Relaxed structures: R-3m RbPrSe2(10-11) on P-3m1 Ag2BaS2(10-11)

2 cells of RbPrSe2(10-11) on 2 of Ag2BaS2(10-11), with [01-1-1] along [2-1-1-3]; the film is strained by +1.3% and −0.6% in the plane and −0.1% along its normal. The learned potential PET-MAD placed the film on the substrate, for up to three pairs of terminations. DFT then relaxed up to 6 Å on each side of the interface, with the rest of the substrate held and the rest of the film rigid, and the same atoms of each slab alone.

The interface (28 Ag, 14 Ba, 10 Pr, 10 Rb, 28 S and 20 Se atoms), relaxed in r2SCAN+rVV10:
110
Lattice="2.1763 8.1296 0 -8.7052 0 0 0 0 56" pbc="T T F"
S -6.53 3.649 7.295
S -2.177 3.649 7.295
Ag -4.354 2.37 7.482
Ag -0.001 2.37 7.482
Ba -4.354 5.799 7.557
Ba -0.001 5.799 7.557
S -6.531 7.981 7.924
S -2.179 7.981 7.924
Ag -6.53 1.087 8.807
Ag -2.177 1.087 8.807
Ag -6.529 3.968 9.896
Ag -2.177 3.968 9.896
S -4.353 5.306 10.678
S -0.001 5.306 10.678
Ba -6.531 7.499 11.006
Ba -2.179 7.499 11.006
S -6.53 1.629 11.309
S -2.177 1.629 11.309
Ag -4.353 2.958 11.976
Ag 0 2.958 11.976
Ag -4.353 5.7 13.377
Ag 0 5.7 13.377
S -6.529 7.052 14.088
S -2.176 7.052 14.088
Ba -6.529 1.138 14.347
Ba -2.176 1.138 14.347
S -4.353 3.354 14.605
S 0 3.354 14.605
Ag -6.529 4.706 15.316
Ag -2.176 4.706 15.316
Ag -6.529 7.448 16.717
Ag -2.176 7.448 16.717
S -6.529 0.67 17.428
S -2.176 0.67 17.428
Ba -4.353 2.886 17.686
Ba 0 2.886 17.686
S -6.529 5.102 17.945
S -2.176 5.102 17.945
Ag -4.353 6.454 18.656
Ag 0 6.454 18.656
Ag -6.529 1.067 20.057
Ag -2.176 1.067 20.057
S -4.353 2.418 20.767
S 0 2.418 20.767
Ba -6.529 4.634 21.026
Ba -2.176 4.634 21.026
S -4.353 6.85 21.285
S 0 6.85 21.285
Ag -4.353 0.072 21.995
Ag 0 0.072 21.995
Ag -4.353 2.814 23.396
Ag 0 2.814 23.396
S -6.524 4.114 24.073
S -2.179 4.109 24.072
Ba -0.002 6.424 24.323
Ba -4.346 6.417 24.362
S -4.352 0.524 24.734
S 0.003 0.502 24.732
Ag -6.553 1.828 25.593
Ag -2.152 1.827 25.604
Ag -6.446 4.592 26.59
Ag -2.244 4.601 26.59
S 0.002 5.756 27.269
Ag 0.002 3.107 27.434
S -4.342 5.772 27.411
Ba -6.512 7.911 27.912
Ba -2.179 7.981 27.868
Ag -4.342 3.305 28.127
S -6.549 2.064 28.363
S -2.145 2.056 28.361
Rb 0.055 4.886 30.259
Se -2.137 7.436 30.943
Se -6.538 7.447 30.981
Pr -6.498 1.037 31.806
Pr -2.18 1.091 31.812
Se -4.358 2.922 32.705
Se 0.028 2.898 32.783
Rb -6.459 5.456 33.633
Rb -2.224 5.451 33.614
Se 0.007 8.049 34.513
Se -4.335 8.051 34.522
Pr 0.01 1.735 35.514
Pr -4.338 1.755 35.481
Se -6.516 3.558 36.484
Se -2.164 3.558 36.484
Rb -4.34 6.106 37.364
Rb 0.012 6.106 37.364
Se -4.34 0.523 38.244
Se 0.012 0.523 38.244
Pr -6.516 2.343 39.234
Pr -2.164 2.343 39.234
Se -4.34 4.163 40.225
Se 0.012 4.163 40.225
Rb -6.516 6.711 41.105
Rb -2.164 6.711 41.105
Se -6.516 1.129 41.985
Se -2.164 1.129 41.985
Pr -4.34 2.948 42.975
Pr 0.012 2.948 42.975
Se -2.155 4.848 43.917
Se -6.527 4.85 43.908
Rb -4.297 7.436 44.968
Rb -0.039 7.42 44.984
Se -0.009 1.824 45.826
Se -4.311 1.891 45.768
Pr -6.504 3.776 46.612
Pr -2.181 3.86 46.657
Se -4.383 5.388 47.739
Se 0.048 5.33 47.774
Rb -6.546 7.718 48.671

The strained slab of R-3m RbPrSe2(10-11) alone (10 Pr, 10 Rb and 20 Se atoms), relaxed in r2SCAN+rVV10:
40
Lattice="2.1763 8.1296 0 -8.7052 0 0 0 0 32" pbc="T T F"
Rb 0.037 5.173 6.581
Se -2.129 7.502 7.538
Se -6.551 7.551 7.508
Pr -6.502 0.869 8.663
Pr -2.177 0.934 8.711
Se 0.031 2.914 9.425
Se -4.364 2.843 9.498
Rb -6.468 5.43 10.266
Rb -2.216 5.415 10.278
Se -4.354 8.009 11.361
Se 0.024 8.008 11.373
Pr -4.344 1.773 12.275
Pr 0.014 1.792 12.273
Se -6.518 3.582 13.266
Se -2.166 3.582 13.266
Rb -4.342 6.129 14.146
Rb 0.01 6.129 14.146
Se -4.342 0.547 15.025
Se 0.01 0.547 15.025
Pr -6.518 2.367 16.016
Pr -2.166 2.367 16.016
Se -4.342 4.187 17.007
Se 0.011 4.187 17.007
Rb -6.518 6.734 17.887
Rb -2.166 6.734 17.887
Se -6.518 1.153 18.766
Se -2.166 1.153 18.766
Pr -4.342 2.972 19.757
Pr 0.011 2.972 19.757
Se -6.529 4.874 20.689
Se -2.157 4.872 20.699
Rb -4.299 7.46 21.75
Rb -0.041 7.444 21.766
Se -4.313 1.915 22.549
Se -0.011 1.848 22.607
Pr -6.506 3.8 23.394
Pr -2.183 3.884 23.438
Se -4.385 5.412 24.52
Se 0.046 5.354 24.555
Rb -6.548 7.742 25.452
